Relaxed surfaces of NiZnSb (F-43m)

Miller indices refer to the conventional cell with roughly a = 5.9 Å. A slab's termination, or an adsorbate's site, needn't be the most stable one. Unless it was free, the lattice is the bulk crystal's, which may come from another functional.

A (111) slab (5 Ni, 5 Sb and 5 Zn atoms), relaxed in r2SCAN with the first 7 atoms held:
15
Lattice="4.1589 0 0 -2.0795 3.6018 0 0 0 29.5609" pbc="T T F"
Ni 0 2.401 11.385
Sb 2.079 1.201 12.234
Zn 0 2.401 13.932
Ni 2.079 1.201 14.78
Sb 0 0 15.629
Zn 2.079 1.201 17.327
Ni 0 0 18.176
Zn 2.079 1.201 7.453
Ni 0 0 8.114
Sb 0 2.401 8.79
Zn 0 0 10.65
Sb 0 2.401 19.038
Zn 0 0 20.777
Ni 0 2.401 21.571
Sb 2.079 1.201 22.378

A (110) slab (8 Ni, 8 Sb and 8 Zn atoms), relaxed in r2SCAN:
24
Lattice="4.1589 0 0 0 5.8816 0 0 0 28.8363" pbc="T T F"
Sb 2.079 4.39 6.989
Zn 2.079 1.316 7.341
Ni 0 5.797 7.293
Sb 0 1.511 9.23
Ni 2.079 3.001 9.193
Zn 0 4.395 9.232
Ni 0 0.032 11.305
Zn 2.079 1.501 11.294
Sb 2.079 4.442 11.304
Sb 0 1.501 13.381
Ni 2.079 2.966 13.373
Zn 0 4.44 13.375
Ni 0 0.025 15.464
Zn 2.079 1.499 15.461
Sb 2.079 4.442 15.455
Sb 0 1.501 17.532
Ni 2.079 2.973 17.531
Zn 0 4.442 17.542
Ni 0 0.06 19.643
Zn 2.079 1.454 19.604
Sb 2.079 4.451 19.606
Ni 2.079 2.856 21.543
Zn 0 4.257 21.496
Sb 0 1.449 21.847

A (331) slab (10 Ni, 10 Sb and 10 Zn atoms), relaxed in r2SCAN with the first 12 atoms held:
30
Lattice="4.1589 0 0 2.0795 9.0642 0 0 0 27.0987" pbc="T T F"
Zn 2.079 2.385 11.188
Ni 4.159 0.954 11.525
Sb 4.159 8.587 11.863
Zn 4.159 5.725 12.537
Ni 2.079 4.294 12.875
Sb 4.159 2.862 13.212
Zn 0 0 13.887
Ni 4.159 7.633 14.224
Sb 2.079 6.202 14.561
Zn 2.079 3.339 15.236
Ni 4.159 1.908 15.573
Sb 2.079 0.477 15.911
Zn 2.078 1.047 7.563
Sb 4.161 7.371 7.642
Ni 2.08 8.839 7.689
Zn 4.157 4.729 8.594
Ni 2.077 3.293 8.899
Sb 4.157 1.912 9.062
Zn 2.079 8.023 9.909
Ni 4.159 6.676 10.188
Sb 2.081 5.239 10.503
Zn 4.158 6.739 16.674
Ni 2.078 5.3 16.896
Sb 4.159 3.856 17.202
Zn 4.156 0.876 17.936
Ni 4.157 8.603 18.325
Sb 2.08 7.117 18.714
Zn 2.078 4.183 19.121
Ni 4.157 2.796 19.444
Sb 2.078 1.513 19.963

A (100) slab (10 Ni, 10 Sb and 10 Zn atoms), relaxed in r2SCAN:
30
Lattice="5.8816 0 0 0 5.8816 0 0 0 28.9841" pbc="T T F"
Ni 0 0 7.509
Sb 4.315 1.569 8.504
Sb 1.567 4.313 8.504
Zn 1.461 1.461 8.751
Zn 4.421 4.42 8.751
Ni 2.941 0 10.064
Ni 0 2.941 10.069
Zn 4.414 1.467 11.468
Zn 1.467 4.415 11.468
Sb 1.469 1.467 11.581
Sb 4.413 4.414 11.581
Ni 0 0 13.019
Ni 2.941 2.941 13.008
Zn 1.473 1.47 14.492
Sb 4.41 1.47 14.492
Sb 1.472 4.411 14.492
Zn 4.409 4.411 14.492
Ni 2.941 0 15.977
Ni 0 2.941 15.965
Sb 1.469 1.474 17.403
Sb 4.413 4.408 17.403
Zn 4.414 1.474 17.516
Zn 1.467 4.408 17.516
Ni 0 0 18.915
Ni 2.941 2.941 18.92
Zn 1.461 1.479 20.234
Zn 4.421 4.402 20.234
Sb 4.315 1.372 20.48
Sb 1.567 4.51 20.48
Ni 0 2.941 21.475
